Relaxed point defects in Ag2CdSiTeS3 (Cm)

Each is one defect in a periodic cell, named by the atoms that it adds and removes. Nearby atoms may have rearranged, and its site needn't be the most stable one. Unless it was free, the lattice is the bulk crystal's, which may come from another functional.

Si in place of one Te atom (Ag12Cd6S18Si7Te5, charge -2), relaxed in r2SCAN:
48
Lattice="8.126 -3.9693 -5.8899 -8.3459 3.9693 -5.9562 8.236 7.9386 0.0332" pbc="T T T"
S 1.87 2.286 -10.376
S 5.973 6.236 -10.346
Si 1.746 4.006 -9.131
Cd 6.03 4.044 -9.012
Si 6.011 7.943 -8.931
Cd 1.482 -0.014 -8.835
S 4.034 0.006 -7.89
S 4.111 7.942 -7.861
S 8.303 3.928 -7.799
S 0.049 4.017 -7.848
Te -4.566 3.959 -7.5
Te 3.677 3.983 -7.489
Te 11.957 3.962 -7.491
Te -0.468 7.968 -7.489
Te 7.737 -0.039 -7.429
Si 7.657 7.952 -7.386
Ag -0.104 1.99 -6.145
Ag 8.139 5.975 -6.119
Ag 4.071 -1.654 -5.936
Ag 4.039 1.642 -5.937
Ag 12.354 1.705 -5.873
Ag 8.164 2.253 -5.885
Ag -0.045 5.678 -5.922
Ag -4.149 6.267 -5.903
Ag 4.122 6.306 -5.93
Ag 4.119 9.539 -5.902
Ag -0.022 10.258 -5.856
Ag 8.186 -2.339 -5.815
S 1.925 1.723 -4.468
S -2.12 2.303 -4.495
S 6.117 5.638 -4.463
S 1.992 6.151 -4.459
S 2.005 9.61 -4.457
S 6.04 -2.274 -4.444
S 10.208 1.775 -4.44
S 6.045 2.212 -4.419
S -2.14 5.72 -4.433
S 10.161 6.231 -4.447
Si 1.852 0.001 -3.187
Si -2.33 3.979 -3.173
Si 5.94 3.952 -3.156
Si 1.866 7.898 -3.203
Cd 6.131 7.943 -3.22
Cd 6.122 -0.087 -3.101
Cd 1.932 3.93 -3.1
Cd 10.212 4.011 -3.081
S 0.13 -0.006 -1.922
S 4.218 3.955 -1.892

Si in place of one Te atom (Ag12Cd6S18Si7Te5), relaxed in r2SCAN:
48
Lattice="8.126 -3.9693 -5.8899 -8.3459 3.9693 -5.9562 8.236 7.9386 0.0332" pbc="T T T"
S 2.06 2.113 -10.61
S 6.076 6.258 -10.273
Si 1.697 3.66 -9.225
Cd 1.796 -0.061 -9.109
Si 5.97 8.122 -9.146
Cd 5.927 4.079 -8.804
S -0.071 3.04 -8.007
Si -0.324 0.689 -7.933
S 4.222 7.88 -7.896
S 4.065 0.052 -7.808
S 8.294 4.368 -7.661
Te -0.37 7.791 -7.6
Te -4.506 3.894 -7.482
Te 7.771 0.023 -7.423
Te 11.927 3.92 -7.365
Te 3.468 4.026 -7.427
Ag 8.472 6.705 -6.329
Ag -3.949 6.299 -6.174
Ag 8.019 2.437 -6.095
Ag 3.813 -1.629 -5.977
Ag 4.061 9.467 -5.957
Ag -0.051 10.03 -5.961
Ag 8.227 -2.293 -5.852
Ag 4.023 1.746 -5.913
Ag 4.134 6.335 -5.818
Ag -0.238 1.349 -5.556
Ag 12.227 1.801 -5.523
Ag -0.176 6.147 -5.468
S 5.941 -2.22 -4.688
S 6.056 2.217 -4.457
S 6.217 5.666 -4.529
S 2.014 9.614 -4.461
S 9.94 1.507 -4.427
S -2.271 2.246 -4.386
S 10.094 6.184 -4.367
S 1.974 1.693 -4.332
S -2.287 5.776 -4.304
S 1.985 6.231 -4.311
Cd 6.055 -0.076 -3.242
Cd 10.328 3.815 -3.174
Si 5.99 3.978 -3.224
Si 1.874 -0.054 -3.089
Si -2.315 3.977 -3.118
Cd 6.115 7.845 -3.085
Si 1.864 7.998 -3.076
Cd 2.021 3.937 -3.013
S 4.338 4.146 -1.896
S 0.143 -0.05 -1.839

Si in place of one Te atom (Ag12Cd6S18Si7Te5, charge -1, atomic moments summing to 0.5 μB), loosely relaxed in r2SCAN:
48
Lattice="8.126 -3.9693 -5.8899 -8.3459 3.9693 -5.9562 8.236 7.9386 0.0332" pbc="T T T"
S 1.918 2.284 -10.451
S 5.921 6.213 -10.397
Cd 1.671 0 -9.06
Si 1.706 3.94 -9.123
Si 5.912 7.932 -9.054
Cd 6.026 4.01 -9.007
S 4.071 0.023 -7.913
S 4.12 7.902 -7.856
S 0.039 3.716 -7.798
S 8.276 4.221 -7.752
Si 7.776 7.938 -7.715
Te -4.529 3.969 -7.467
Te 3.655 3.971 -7.5
Te 11.891 3.958 -7.463
Te -0.474 7.955 -7.494
Te 7.748 -0.019 -7.426
Ag 8.086 2.372 -6.052
Ag -0.094 5.569 -6.104
Ag 4.031 -1.636 -5.975
Ag -0.08 1.53 -5.901
Ag 4.066 1.651 -5.94
Ag -4.057 6.306 -5.936
Ag 3.983 6.268 -5.886
Ag 4.146 9.538 -5.949
Ag 8.184 -2.329 -5.806
Ag 12.212 1.69 -5.829
Ag 8.112 6.444 -5.834
Ag -0.036 10.249 -5.848
S 6.01 -2.251 -4.472
S -2.138 2.257 -4.478
S -2.082 5.713 -4.453
S 6.043 5.677 -4.465
S 2.03 9.617 -4.518
S 1.982 1.724 -4.41
S 10.07 1.723 -4.419
S 6.076 2.223 -4.431
S 1.855 6.206 -4.443
S 10.2 6.226 -4.382
Si -2.288 3.978 -3.197
Si 5.947 3.963 -3.174
Si 1.812 7.961 -3.191
Si 1.886 0.002 -3.125
Cd 6.134 -0.047 -3.096
Cd 1.934 3.987 -3.098
Cd 10.2 3.951 -3.076
Cd 6.101 7.935 -3.117
S 0.14 -0.002 -1.892
S 4.225 3.981 -1.915
